Relaxed structures from a DFT study of O on As's site at the intrinsic stacking fault on (111) in AlAs (F-43m)

They can include metastable forms and reference structures, such as a clean host or a free molecule. Learned potentials proposed many of the starting structures, and made any amorphous part.

A guest at one site (Al96As95O, charge +1), relaxed in r2SCAN:
192
Lattice="12.0466 -6.9551 0 0 13.9102 0 0 0 26.2534" pbc="T T T"
Al 12.037 -6.948 0
Al 10.033 -3.474 0.001
Al 3.996 0.011 0.003
Al 1.997 3.483 0
Al 5.991 3.476 0.022
Al 1.993 10.462 0.022
As 6.001 -3.466 2.442
As 8.01 0.014 2.442
As 12.026 -6.943 2.471
As 10.028 -3.471 2.471
As 3.988 0.016 2.477
As 12.029 0.021 2.452
As 1.987 3.49 2.471
As 5.962 3.468 2.503
As 10.01 3.488 2.453
As 3.993 6.975 2.453
As 8.005 6.96 2.452
As 1.985 10.491 2.503
Al 12.04 -4.632 3.291
Al 6.005 -1.148 3.253
Al 10.018 -1.141 3.256
Al 8.001 2.329 3.268
Al 12.025 2.341 3.269
Al 1.987 5.815 3.269
Al 5.993 5.804 3.269
Al 10.013 5.805 3.269
Al 3.992 9.295 3.268
Al 8.005 9.283 3.256
Al 1.984 -1.092 3.356
Al 3.946 2.306 3.356
As 6.006 -1.149 5.715
As 10.003 -1.127 5.718
As 7.992 2.331 5.733
As 12.023 2.341 5.731
As 1.988 5.806 5.731
As 5.992 5.806 5.731
As 10.02 5.808 5.731
As 3.985 9.301 5.733
As 7.986 9.289 5.718
As 12.014 -4.618 5.769
As 1.976 -1.034 5.873
As 3.892 2.283 5.873
Al 3.995 -2.282 6.522
Al 8.012 -2.307 6.533
Al 12.002 -2.286 6.524
Al 5.982 1.16 6.522
Al 10.014 1.184 6.544
Al 8.008 4.654 6.534
Al 1.982 8.126 6.534
Al 5.99 8.123 6.544
Al 9.989 8.137 6.524
Al 3.996 4.638 6.553
Al 12.036 4.654 6.553
Al 1.846 1.253 6.92
O 1.527 1.437 8.82
As 10.056 -5.773 8.974
As 8.011 -2.307 8.995
As 12.035 -2.345 8.974
As 6.082 1.178 8.989
As 10.097 1.203 9.004
As 3.919 4.494 9.003
As 8.032 4.626 8.993
As 6.014 8.042 9.004
As 2.018 8.119 8.993
As 4.029 11.532 8.989
As 0.075 11.747 9.003
Al 0.204 0.283 9.626
Al 1.865 3.16 9.626
Al 10.015 -3.463 9.802
Al 8.108 0.011 9.841
Al 6.013 3.489 9.847
Al 10.091 3.556 9.83
Al 0.037 6.937 9.828
Al 3.974 6.871 9.83
Al 8.066 6.933 9.828
Al 1.993 10.436 9.847
Al 6.053 10.361 9.841
Al 4.498 -0.278 10.032
As 0.08 0.041 12.138
As 2.012 3.388 12.138
As 10.042 -3.479 12.264
As 8.067 -0.008 12.3
As 6.05 3.47 12.298
As 10.072 3.479 12.286
As 0.029 6.925 12.285
As 4.031 6.925 12.286
As 8.071 6.945 12.285
As 2.028 10.414 12.298
As 6.048 10.406 12.3
As 4.051 -0.021 12.364
Al 10.097 -5.799 13.065
Al 8.051 -2.33 13.131
Al 2.002 1.162 13.135
Al 6.082 1.166 13.15
Al 10.082 1.153 13.12
Al 0.032 4.588 13.065
Al 4.001 4.591 13.063
Al 8.063 4.634 13.121
Al 2.026 8.088 13.121
Al 6.05 8.081 13.12
Al 4.039 11.537 13.15
Al 0.033 11.627 13.063
As 10.07 -5.81 15.541
As 0.028 4.617 15.541
As 4.012 4.616 15.54
As 0.017 11.606 15.54
As 8.05 -2.329 15.589
As 2.032 1.146 15.587
As 6.048 1.15 15.601
As 10.063 1.154 15.581
As 8.044 4.626 15.581
As 2.024 8.109 15.581
As 6.04 8.096 15.581
As 4.036 11.576 15.601
Al 10.068 -3.494 16.382
Al 0.014 -0.007 16.405
Al 4.039 -0.013 16.415
Al 8.06 -0.01 16.414
Al 2.021 3.469 16.405
Al 6.027 3.477 16.397
Al 10.062 3.479 16.392
Al 0.021 6.935 16.392
Al 4.026 6.935 16.392
Al 8.059 6.947 16.392
Al 2.01 10.43 16.397
Al 6.046 10.413 16.414
As 10.051 -3.484 18.845
As 6.032 -3.484 18.868
As 0.006 -0.003 18.862
As 4.023 -0.004 18.869
As 8.042 -0.004 18.868
As 2.014 3.474 18.862
As 6.026 3.478 18.855
As 10.05 3.477 18.852
As 0.009 6.945 18.853
As 4.022 6.946 18.852
As 8.045 6.953 18.853
As 2.009 10.43 18.855
Al 8.044 -4.641 19.681
Al 6.032 -1.164 19.69
Al 10.05 -1.168 19.681
Al 0.005 2.316 19.685
Al 4.022 2.318 19.686
Al 8.037 2.32 19.677
Al 2.015 5.794 19.688
Al 6.032 5.796 19.679
Al 10.045 5.791 19.688
Al 0.005 9.266 19.679
Al 4.017 9.268 19.677
Al 2.011 12.747 19.686
As 8.033 -4.637 22.142
As 12.044 -4.635 22.146
As 2.003 -1.157 22.146
As 10.04 -1.161 22.142
As 4.012 2.322 22.146
As 8.026 2.321 22.14
As 12.044 2.32 22.141
As 6.02 5.798 22.141
As 4.011 9.277 22.14
As 6.022 -1.158 22.151
As 2.006 5.803 22.151
As 10.032 5.794 22.151
Al 10.037 -5.796 22.969
Al 4.009 -2.315 22.967
Al 8.032 -2.319 22.964
Al 2.004 1.162 22.966
Al 6.018 1.163 22.967
Al 10.034 1.161 22.957
Al -0.001 4.639 22.969
Al 4.013 4.641 22.968
Al 8.02 4.635 22.973
Al 12.042 4.638 22.968
Al 2.004 8.125 22.973
Al 6.02 8.118 22.957
As 4.001 -2.306 25.433
As 8.026 -2.315 25.428
As 12.038 -2.311 25.434
As 1.994 1.167 25.43
As 6.005 1.166 25.433
As 10.027 1.167 25.42
As 4.001 4.646 25.433
As 8.002 4.634 25.441
As 12.031 4.645 25.433
As 1.996 8.141 25.441
As 6.011 8.122 25.42
As 10.028 8.118 25.434
Al 6.011 -3.469 26.235
Al 8.018 0.007 26.235
Al 12.035 0.013 26.242
Al 10.02 3.484 26.243
Al 4.001 6.969 26.243
Al 8.015 6.959 26.242

A guest at one site (Al96As95O, charge +1), relaxed in r2SCAN:
192
Lattice="12.0466 -6.9551 0 0 13.9102 0 0 0 26.2534" pbc="T T T"
Al 10.06 -3.461 0.007
Al 4.018 -0.026 0.007
Al 8.031 0.001 0.006
Al 1.986 3.494 0.007
Al 10.014 3.489 0.007
Al 8.028 6.93 0.007
Al 4.016 6.956 0.006
Al 2.032 10.444 0.007
As 6.007 -3.467 2.448
As 6.04 3.488 2.448
As 0 6.937 2.448
As 10.121 -3.622 2.46
As 3.848 0.002 2.46
As 8.031 0.001 2.463
As 1.925 3.333 2.46
As 10.123 3.623 2.46
As 4.015 6.956 2.463
As 8.198 6.957 2.46
As 1.923 10.578 2.46
O 0 0.001 3.016
Al 8.028 -4.634 3.259
Al 10.059 -1.235 3.263
Al 5.947 -1.137 3.263
Al 1.661 -0.958 3.298
Al 0 1.919 3.298
Al 4.018 2.321 3.259
Al 8.087 2.375 3.263
Al 1.988 5.72 3.263
Al 6.1 5.818 3.263
Al 10.386 5.997 3.298
Al 0 9.271 3.259
Al 3.959 9.33 3.263
As 8.034 -4.638 5.718
As 10.036 -1.173 5.714
As 1.969 -1.136 5.723
As 6.012 -1.149 5.714
As 0 2.274 5.723
As 4.012 2.318 5.718
As 8.045 2.325 5.714
As 2.01 5.782 5.714
As 6.035 5.806 5.714
As 10.078 5.819 5.723
As 0 9.278 5.718
As 4.001 9.28 5.714
Al 4 -2.308 6.515
Al 8.021 -2.32 6.535
Al 6.026 1.17 6.535
Al 10.046 1.153 6.535
Al 0 4.62 6.515
Al 4.025 4.635 6.535
Al 8.047 4.647 6.515
Al 2.001 8.108 6.535
Al 6.021 8.125 6.535
Al 10.035 -5.793 6.582
Al 2.012 1.162 6.582
Al 0 11.588 6.582
As 10.035 -5.793 9.024
As 4.003 -2.311 8.977
As 8.026 -2.316 8.99
As 2.012 1.162 9.024
As 6.027 1.164 8.99
As 10.04 1.155 8.99
As 0 4.624 8.977
As 4.021 4.639 8.99
As 8.043 4.645 8.977
As 2.007 8.11 8.99
As 6.019 8.119 8.99
As 0 11.588 9.024
Al 6.014 -3.471 9.811
Al 10.035 -3.47 9.826
Al 0 0.001 9.839
Al 4.023 0.001 9.826
Al 8.031 0.001 9.819
Al 2.012 3.485 9.826
Al 6.032 3.484 9.811
Al 10.035 3.472 9.826
Al 0 6.946 9.811
Al 4.016 6.956 9.819
Al 8.023 6.956 9.826
Al 2.012 10.427 9.826
As 6.021 -3.475 12.279
As 10.038 -3.473 12.289
As 0 0.001 12.299
As 4.019 0 12.289
As 8.031 0.001 12.284
As 2.009 3.482 12.289
As 6.026 3.48 12.279
As 10.036 3.476 12.289
As 0 6.953 12.279
As 4.016 6.956 12.284
As 8.028 6.955 12.289
As 2.01 10.431 12.289
Al 10.035 -5.793 13.112
Al 4.017 -2.318 13.113
Al 8.027 -2.316 13.109
Al 2.011 1.162 13.112
Al 6.026 1.162 13.109
Al 10.039 1.156 13.109
Al 0 4.639 13.113
Al 4.019 4.639 13.109
Al 8.03 4.637 13.113
Al 2.007 8.111 13.109
Al 6.02 8.118 13.109
Al 0 11.589 13.112
As 10.037 -5.794 15.58
As 4.015 -2.317 15.58
As 8.028 -2.317 15.577
As 2.01 1.161 15.579
As 6.025 1.162 15.577
As 10.04 1.157 15.577
As 0 4.637 15.58
As 4.019 4.638 15.577
As 8.032 4.638 15.58
As 2.007 8.112 15.577
As 6.021 8.117 15.577
As 0 11.59 15.579
Al 6.022 -3.476 16.394
Al 10.036 -3.475 16.392
Al 0 0.001 16.387
Al 4.019 0.002 16.392
Al 8.031 0.001 16.393
Al 2.011 3.481 16.392
Al 6.025 3.48 16.394
Al 10.039 3.475 16.392
Al 0 6.954 16.394
Al 4.016 6.956 16.393
Al 8.028 6.957 16.392
Al 2.008 10.43 16.392
As 6.02 -3.475 18.857
As 10.036 -3.473 18.855
As 0 0.001 18.85
As 4.02 0.002 18.855
As 8.031 0.001 18.857
As 2.011 3.482 18.855
As 6.027 3.481 18.857
As 10.037 3.474 18.855
As 0 6.952 18.857
As 4.016 6.956 18.857
As 8.026 6.957 18.855
As 2.009 10.429 18.855
Al 8.027 -4.634 19.664
Al 2.011 -1.16 19.654
Al 6.027 -1.158 19.675
Al 10.037 -1.156 19.675
Al 0 2.322 19.654
Al 4.02 2.322 19.663
Al 8.03 2.316 19.675
Al 2.01 5.8 19.675
Al 6.02 5.797 19.675
Al 10.036 5.795 19.654
Al 0 9.27 19.664
Al 4.017 9.272 19.675
As 8.015 -4.626 22.131
As 2.015 -1.162 22.121
As 6.029 -1.16 22.143
As 10.038 -1.153 22.143
As 0 2.327 22.121
As 4.032 2.329 22.131
As 8.027 2.315 22.143
As 2.009 5.803 22.143
As 6.018 5.795 22.143
As 10.032 5.793 22.121
As 0 9.256 22.131
As 4.02 9.27 22.143
Al 10.026 -5.788 22.892
Al 4.023 -2.322 22.949
Al 2.02 1.167 22.892
Al 0 4.646 22.949
Al 8.024 4.633 22.949
Al 0 11.579 22.892
Al 8.038 -2.314 22.968
Al 6.023 1.153 22.968
Al 10.033 1.164 22.968
Al 4.009 4.641 22.968
Al 2.014 8.119 22.968
Al 6.024 8.108 22.968
As 9.995 -5.77 25.384
As 4.026 -2.323 25.412
As 8.043 -2.321 25.436
As 2.052 1.186 25.384
As 6.014 1.152 25.436
As 10.036 1.172 25.436
As 0 4.649 25.412
As 4.004 4.634 25.436
As 8.021 4.632 25.412
As 2.01 8.127 25.436
As 6.032 8.107 25.436
As 0 11.542 25.384
Al 0 0.001 25.67
Al 6.031 -3.481 26.248
Al 6.015 3.474 26.248
Al 0 6.965 26.248

A guest at one site (Al96As95O, charge +1), relaxed in r2SCAN:
192
Lattice="12.0466 -6.9551 0 0 13.9102 0 0 0 26.2534" pbc="T T T"
Al 0.155 0.09 0.357
O 0.473 0.274 2.256
As 10.129 -3.621 2.444
As 8.032 -0.072 2.444
As 3.988 0.022 2.422
As 12.031 -0.002 2.44
As 2.013 3.445 2.422
As 10.021 3.41 2.434
As 6.031 3.483 2.443
As 3.953 6.993 2.444
As 7.963 6.975 2.434
As 6.013 10.422 2.44
As 1.928 10.584 2.444
Al 1.794 -0.88 3.064
Al 0.134 1.996 3.065
Al 8.036 -4.619 3.283
Al 5.981 -1.178 3.265
Al 10.068 -1.247 3.262
Al 7.992 2.245 3.279
Al 4.029 2.327 3.257
Al 1.97 5.771 3.265
Al 5.939 5.801 3.279
Al 0.017 9.271 3.283
Al 3.953 9.344 3.262
Al 9.55 5.514 3.459
As 12.036 -4.745 5.569
As 1.908 12.797 5.569
As 5.983 -1.167 5.715
As 10.014 -1.197 5.711
As 3.989 2.305 5.717
As 8.005 2.288 5.731
As 12.023 2.294 5.727
As 1.979 5.767 5.715
As 5.983 5.79 5.731
As 3.97 9.273 5.711
As 7.997 9.267 5.727
As 10.002 5.776 5.784
Al 10.016 -5.779 6.527
Al 12.022 -2.398 6.466
Al 7.993 -2.325 6.547
Al 1.976 1.142 6.537
Al 10.018 1.124 6.544
Al 1.982 8.086 6.547
Al 5.982 8.116 6.544
Al 0.002 11.566 6.527
Al 3.934 11.612 6.466
Al 5.986 1.143 6.553
Al 3.982 4.614 6.553
Al 7.959 4.597 6.579
As 12.024 -2.364 8.942
As 3.964 11.597 8.942
As 8.004 -2.327 8.998
As 1.986 1.148 8.989
As 6 1.147 9.005
As 10.02 1.138 8.996
As 3.992 4.624 9.005
As 8.005 4.623 9.02
As 12.029 4.631 8.982
As 1.986 8.097 8.998
As 5.995 8.11 8.996
As 10.024 8.104 8.981
Al 10.018 -3.489 9.819
Al 3.989 -0.014 9.824
Al 8.009 -0.011 9.832
Al 12.028 -0.039 9.802
Al 1.982 3.464 9.824
Al 5.993 3.461 9.842
Al 10.028 3.46 9.821
Al 3.994 6.943 9.832
Al 12.03 6.947 9.824
Al 8.01 6.956 9.821
Al 1.986 10.422 9.819
Al 5.979 10.438 9.802
As 10.027 -3.483 12.286
As 4 -0.009 12.29
As 8.019 -0.005 12.295
As 12.035 -0.017 12.274
As 1.991 3.471 12.29
As 6.01 3.471 12.302
As 10.03 3.471 12.287
As 4.005 6.949 12.295
As 12.034 6.949 12.288
As 8.02 6.952 12.287
As 1.997 10.427 12.286
As 6.002 10.433 12.274
Al 8.015 -2.326 13.112
Al 12.033 -2.325 13.126
Al 1.996 1.153 13.12
Al 6.009 1.151 13.123
Al 10.033 1.151 13.114
Al 4 4.63 13.123
Al 8.023 4.633 13.12
Al 12.037 4.631 13.118
Al 1.992 8.106 13.112
Al 6.012 8.116 13.114
Al 10.028 8.111 13.118
Al 4.002 11.585 13.126
As 10.04 -5.795 15.587
As 8.03 -2.321 15.582
As 12.044 -2.313 15.596
As 2.007 1.159 15.589
As 6.02 1.157 15.589
As 10.04 1.162 15.584
As 4.011 4.636 15.589
As 8.031 4.637 15.59
As 2.004 8.116 15.582
As 6.025 8.115 15.584
As 0.001 11.593 15.587
As 4.018 11.588 15.596
Al 6.03 -3.481 16.417
Al 10.038 -3.477 16.41
Al 0 0.001 16.408
Al 4.013 -0.002 16.412
Al 8.032 -0.001 16.401
Al 2.004 3.478 16.412
Al 6.02 3.477 16.406
Al 10.042 3.48 16.409
Al -0.001 6.964 16.417
Al 4.014 6.958 16.401
Al 8.034 6.958 16.409
Al 2.007 10.433 16.41
As 6.048 -3.482 18.884
As 10.049 -3.471 18.875
As 0.009 0.006 18.873
As 4.022 0.002 18.876
As 8.04 0.004 18.863
As 2.012 3.483 18.876
As 6.026 3.48 18.87
As 10.05 3.488 18.875
As 0.008 6.979 18.884
As 4.023 6.962 18.863
As 8.045 6.96 18.875
As 2.018 10.439 18.875
Al 8.059 -4.64 19.717
Al 2.013 -1.154 19.696
Al 6.036 -1.157 19.685
Al 10.05 -1.148 19.686
Al 0.006 2.322 19.696
Al 4.018 2.321 19.695
Al 8.04 2.324 19.677
Al 2.015 5.807 19.685
Al 6.032 5.802 19.677
Al 10.054 5.805 19.699
Al 0.01 9.301 19.717
Al 4.03 9.279 19.686
As 6.045 -1.156 22.148
As 10.057 -1.142 22.149
As 8.048 2.327 22.139
As 2.021 5.814 22.148
As 6.039 5.807 22.139
As 4.039 9.282 22.149
As 8.087 -4.648 22.198
As 2.023 -1.149 22.166
As 0.016 2.328 22.166
As 4.021 2.322 22.165
As 10.06 5.809 22.173
As 0.018 9.329 22.198
Al 4.037 -2.311 22.966
Al 8.056 -2.313 22.965
Al 2.01 1.161 22.986
Al 6.044 1.166 22.952
Al 10.058 1.178 22.964
Al 8.044 4.645 22.951
Al 0.016 4.653 22.966
Al 4.031 4.652 22.952
Al 2.025 8.134 22.965
Al 6.049 8.123 22.964
Al 10.103 -5.811 23.051
Al 0.019 11.656 23.051
As 4.028 -2.307 25.428
As 8.056 -2.312 25.427
As 6.062 1.172 25.414
As 10.065 1.183 25.428
As 0.015 4.643 25.428
As 8.041 4.643 25.415
As 4.045 4.665 25.414
As 2.025 8.134 25.427
As 6.056 8.126 25.428
As 2.035 1.176 25.464
As 10.155 -5.834 25.568
As 0.025 11.713 25.568
Al 6.039 -3.463 26.233
Al 10.054 -3.48 26.248
Al 4.059 0.021 26.223
Al 8.059 0.007 26.237
Al 2.047 3.506 26.223
Al 6.035 3.485 26.233
Al 10.054 3.509 26.219
Al 0.02 6.963 26.233
Al 4.035 6.977 26.237
Al 8.065 6.953 26.219
Al 2.013 10.448 26.248

A guest at one site (Al96As95O, charge +1), relaxed in r2SCAN:
192
Lattice="12.0466 -6.9551 0 0 13.9102 0 0 0 26.2534" pbc="T T T"
Al 0 13.726 0.358
O 0 13.358 2.256
As 6.028 -3.469 2.44
As 9.988 -3.433 2.434
As 3.845 -0.012 2.444
As 7.968 0.029 2.444
As 2.059 3.521 2.434
As 6.018 3.486 2.44
As 10.07 3.484 2.423
As 0 6.94 2.443
As 8.202 6.943 2.444
As 4.079 6.984 2.444
As 1.976 10.439 2.423
Al 10.387 5.836 3.065
Al 1.66 12.791 3.065
Al 5.932 -1.146 3.262
Al 9.994 -1.094 3.279
Al 4.028 2.3 3.283
Al 8.035 2.358 3.265
Al 6.115 5.809 3.262
Al 2.053 5.861 3.279
Al 0 9.253 3.257
Al 4.012 9.313 3.265
Al 8.019 9.255 3.283
Al 0 2.878 3.459
As 1.919 -1.101 5.569
As 10.128 5.854 5.569
As 8.021 -4.61 5.727
As 6.002 -1.125 5.711
As 10.025 -1.127 5.731
As 4.026 2.345 5.727
As 8.043 2.352 5.715
As 2.022 5.828 5.731
As 6.045 5.83 5.711
As 0 9.297 5.717
As 4.003 9.307 5.715
As 0 2.355 5.784
Al 3.958 -2.263 6.466
Al 8.01 -2.289 6.544
Al 2.033 1.165 6.527
Al 6.036 1.19 6.547
Al 4.037 4.666 6.544
Al 8.089 4.692 6.466
Al 6.011 8.145 6.547
Al 10.014 8.12 6.527
Al 0 11.622 6.537
Al 10.043 1.194 6.553
Al 0 4.713 6.579
Al 2.004 8.149 6.553
As 3.987 -2.282 8.942
As 8.06 4.673 8.942
As 10.042 -5.784 8.982
As 8.021 -2.298 8.996
As 2.005 1.171 8.982
As 6.028 1.181 8.998
As 10.039 1.18 9.005
As 0 4.66 9.021
As 4.025 4.658 8.996
As 2.008 8.135 9.005
As 6.018 8.136 8.998
As 0 11.611 8.989
Al 10.029 -3.465 9.821
Al 5.998 -3.448 9.802
Al 0 0.013 9.824
Al 4.015 0.018 9.819
Al 8.032 0.019 9.832
Al 2.018 3.49 9.821
Al 6.049 3.507 9.802
Al 10.039 3.502 9.824
Al 0 6.984 9.842
Al 4.015 6.974 9.832
Al 8.032 6.973 9.819
Al 2.008 10.457 9.824
As 6.013 -3.464 12.274
As 10.036 -3.472 12.287
As 0 0.009 12.289
As 4.016 0.007 12.286
As 8.032 0.007 12.295
As 2.01 3.483 12.287
As 6.033 3.491 12.274
As 10.037 3.49 12.29
As 0 6.964 12.302
As 4.014 6.963 12.295
As 8.03 6.962 12.286
As 2.009 10.445 12.29
Al 10.037 -5.791 13.118
Al 4.015 -2.309 13.126
Al 8.025 -2.315 13.114
Al 2.009 1.164 13.118
Al 6.023 1.171 13.112
Al 10.037 1.17 13.123
Al 0 4.64 13.12
Al 4.021 4.64 13.114
Al 8.031 4.646 13.126
Al 2.009 8.126 13.123
Al 6.023 8.126 13.112
Al 0 11.6 13.12
As 8.032 -2.325 15.584
As 2.008 1.153 15.587
As 6.02 1.157 15.583
As 10.038 1.159 15.59
As 0 4.632 15.59
As 4.014 4.63 15.584
As 8.026 4.632 15.596
As 2.009 8.114 15.59
As 6.026 8.112 15.582
As 10.039 8.108 15.587
As 0 11.588 15.589
As 4.021 11.587 15.596
Al 10.039 -3.486 16.409
Al 4.016 -0.004 16.411
Al 8.029 -0.005 16.401
Al 2.008 3.469 16.409
Al 6.016 3.469 16.417
Al 10.038 3.476 16.413
Al 0 6.954 16.407
Al 4.018 6.95 16.401
Al 8.031 6.951 16.411
Al 2.009 10.431 16.413
Al 6.031 10.424 16.417
Al 0 13.905 16.409
As 10.042 -3.497 18.875
As 4.016 -0.017 18.876
As 8.03 -0.015 18.863
As 2.004 3.458 18.875
As 6.007 3.454 18.884
As 10.037 3.467 18.877
As 0 6.947 18.87
As 4.017 6.941 18.863
As 8.031 6.938 18.876
As 2.01 10.422 18.877
As 6.04 10.409 18.884
As 0 13.895 18.873
Al 6.027 -1.179 19.686
Al 10.039 -1.174 19.677
Al 0 2.296 19.699
Al 3.998 2.291 19.718
Al 8.026 2.302 19.685
Al 2.008 5.781 19.677
Al 6.02 5.776 19.686
Al 10.04 5.784 19.696
Al 8.049 9.246 19.718
Al 0 9.265 19.695
Al 4.021 9.257 19.685
Al 2.007 12.739 19.696
As 6.028 -1.188 22.15
As 10.037 -1.184 22.139
As 8.022 2.293 22.148
As 2.009 5.772 22.139
As 6.018 5.767 22.15
As 4.024 9.248 22.148
As 0 2.288 22.173
As 3.977 2.271 22.198
As 10.039 5.773 22.167
As 8.07 9.226 22.198
As 0 9.261 22.165
As 2.007 12.728 22.167
Al 8.037 -2.349 22.964
Al 6.015 1.13 22.966
Al 10.034 1.133 22.953
Al 0 4.617 22.951
Al 4.01 4.606 22.964
Al 8.026 4.61 22.966
Al 2.012 8.088 22.953
Al 6.032 8.085 22.965
Al 0 11.584 22.986
Al 4.02 11.565 22.966
Al 1.962 1.106 23.051
Al 10.085 8.061 23.051
As 8.038 -2.358 25.428
As 6.016 1.129 25.428
As 10.03 1.115 25.414
As 0 4.62 25.415
As 4.008 4.597 25.428
As 8.034 4.615 25.428
As 2.017 8.07 25.414
As 6.031 8.084 25.427
As 4.013 11.57 25.428
As 0 11.555 25.464
As 1.916 1.072 25.568
As 10.131 8.027 25.568
Al 10.058 -3.511 26.219
Al 4.006 -0.017 26.248
Al 8.023 -0.032 26.237
Al 1.988 3.444 26.219
Al 10.035 3.424 26.224
Al 6.028 3.451 26.233
Al 0 6.937 26.233
Al 4.024 6.923 26.237
Al 8.041 6.938 26.248
Al 2.012 10.379 26.224
Al 6.019 10.406 26.233

A guest at one site (Al96As95O, charge +1), relaxed in r2SCAN:
192
Lattice="12.0466 -6.9551 0 0 13.9102 0 0 0 26.2534" pbc="T T T"
Al 0.347 0.201 0.019
Al 3.668 0.201 0.019
Al 2.008 3.077 0.019
As 10.042 -3.479 2.44
As 0.039 0.023 2.444
As 3.976 0.023 2.444
As 8.02 0.01 2.435
As 12.044 -0.014 2.435
As 2.008 3.433 2.444
As 6.02 3.476 2.44
As 10.053 3.483 2.435
As 4.018 6.941 2.435
As 8.043 6.965 2.435
As 2.008 10.437 2.44
As 6.009 10.438 2.435
Al 6.008 -1.15 3.235
Al 2.008 5.778 3.235
Al 10.055 5.806 3.235
Al 8.029 -4.626 3.257
Al 12.043 -4.634 3.304
Al 10.029 -1.161 3.257
Al 4.02 2.321 3.304
Al 8.034 2.329 3.257
Al 6.033 5.794 3.257
Al 0.007 9.267 3.257
Al 4.008 9.267 3.257
Al 2.008 12.747 3.304
As 8.027 -4.633 5.713
As 12.043 -4.634 5.747
As 6.012 -1.152 5.698
As 10.034 -1.157 5.713
As 4.02 2.321 5.747
As 8.036 2.323 5.713
As 2.008 5.783 5.698
As 6.029 5.798 5.713
As 10.051 5.803 5.698
As 0.001 9.268 5.713
As 4.015 9.268 5.713
As 2.008 12.747 5.747
Al 8.022 -2.313 6.527
Al 12.043 -2.311 6.541
Al 6.032 1.159 6.541
Al 10.039 1.16 6.535
Al 4.019 4.645 6.541
Al 8.04 4.643 6.527
Al 12.042 4.631 6.541
Al 2.008 8.104 6.527
Al 6.024 8.115 6.535
Al 10.031 8.114 6.541
Al 4.02 11.586 6.541
Al 2.008 1.16 6.554
As 4.019 -2.32 8.997
As 8.028 -2.316 8.987
As 2.008 1.16 9.007
As 6.027 1.158 8.997
As 10.039 1.16 8.993
As 0 4.641 8.997
As 4.017 4.641 8.997
As 8.035 4.639 8.987
As 12.044 4.635 8.997
As 2.008 8.111 8.987
As 6.024 8.115 8.993
As 10.036 8.114 8.997
Al 6.026 -3.479 9.82
Al 10.036 -3.475 9.814
Al 4.019 -0.001 9.821
Al 8.034 -0.001 9.82
Al 2.008 3.482 9.821
Al 6.027 3.48 9.814
Al 10.037 3.477 9.82
Al 0 6.958 9.82
Al 4.016 6.958 9.82
Al 8.029 6.955 9.82
Al 12.044 6.954 9.821
Al 2.008 10.43 9.814
As 6.025 -3.478 12.287
As 10.038 -3.476 12.284
As 4.018 -0.001 12.288
As 8.033 0 12.287
As 2.008 3.481 12.288
As 6.025 3.479 12.284
As 10.038 3.477 12.287
As 0 6.958 12.287
As 4.016 6.958 12.287
As 8.03 6.955 12.287
As 12.045 6.954 12.288
As 2.008 10.431 12.284
Al 10.036 -5.795 13.106
Al 8.031 -2.318 13.109
Al 12.045 -2.316 13.106
Al 2.008 1.16 13.103
Al 6.026 1.16 13.106
Al 10.039 1.16 13.11
Al 4.018 4.639 13.106
Al 8.032 4.637 13.109
Al 2.008 8.114 13.109
Al 6.024 8.115 13.11
Al -0.001 11.589 13.106
Al 4.017 11.589 13.106
As 10.034 -5.794 15.578
As 8.028 -2.316 15.579
As 12.044 -2.314 15.578
As 2.008 1.16 15.573
As 6.028 1.161 15.578
As 10.039 1.16 15.581
As 4.019 4.641 15.578
As 8.035 4.639 15.579
As 2.008 8.111 15.579
As 6.024 8.115 15.581
As -0.001 11.588 15.578
As 4.017 11.588 15.578
Al 6.025 -3.48 16.397
Al 10.035 -3.475 16.385
Al 4.019 -0.001 16.376
Al 8.034 0.001 16.397
Al 12.045 0.003 16.397
Al 2.008 3.481 16.376
Al 6.028 3.48 16.385
Al 10.038 3.476 16.397
Al 4.018 6.958 16.397
Al 8.029 6.956 16.397
Al 12.044 6.954 16.376
Al 2.008 10.429 16.385
As 4.023 -0.004 18.843
As 2.008 3.486 18.843
As 12.04 6.952 18.843
As 6.028 -3.481 18.864
As 10.023 -3.468 18.852
As 8.037 -0.001 18.864
As 6.04 3.487 18.852
As 10.035 3.474 18.864
As -0.001 6.961 18.864
As 4.017 6.961 18.864
As 8.026 6.954 18.864
As 2.008 10.415 18.852
Al 12.034 -4.629 19.613
Al 4.028 2.326 19.613
Al 2.008 12.737 19.613
Al 6.031 -1.163 19.671
Al 10.046 -1.155 19.689
Al 8.031 2.312 19.689
Al 12.041 2.323 19.69
Al 2.008 5.805 19.671
Al 6.017 5.8 19.69
Al 10.032 5.792 19.671
Al 4.022 9.278 19.689
Al 8.032 9.267 19.689
As 12.002 -4.611 22.105
As 6.033 -1.164 22.134
As 4.06 2.344 22.105
As 2.008 5.808 22.134
As 10.029 5.791 22.134
As 2.008 12.701 22.105
As 10.05 -1.162 22.158
As 8.022 2.311 22.158
As 12.044 2.331 22.158
As 6.012 5.793 22.158
As 4.018 9.286 22.158
As 8.04 9.266 22.158
Al 2.008 1.16 22.39
Al 4.04 -2.307 22.982
Al 8.039 -2.322 22.969
Al 6.026 1.133 22.982
Al 10.039 1.16 22.98
Al 8.023 4.633 22.969
Al 12.022 4.648 22.982
Al 0.021 4.653 22.982
Al 3.994 4.653 22.982
Al 2.008 8.124 22.969
Al 6.023 8.115 22.98
Al 10.036 8.089 22.982
As 10.206 -5.794 25.435
As 8.015 -2.308 25.423
As 3.931 -2.174 25.435
As 5.856 1.161 25.435
As 10.039 1.16 25.437
As 0.082 4.492 25.435
As 3.933 4.492 25.435
As 8.047 4.647 25.423
As 2.008 8.096 25.423
As 6.023 8.115 25.437
As 0.084 11.737 25.435
O 2.008 1.16 25.99
Al 10.036 -3.475 26.234
Al 5.967 -3.422 26.238
Al 7.955 0.022 26.238
Al 6.026 3.48 26.234
Al 10.095 3.534 26.238
Al 0.02 6.879 26.238
Al 3.996 6.879 26.238
Al 8.107 6.977 26.238
Al 2.008 10.43 26.234
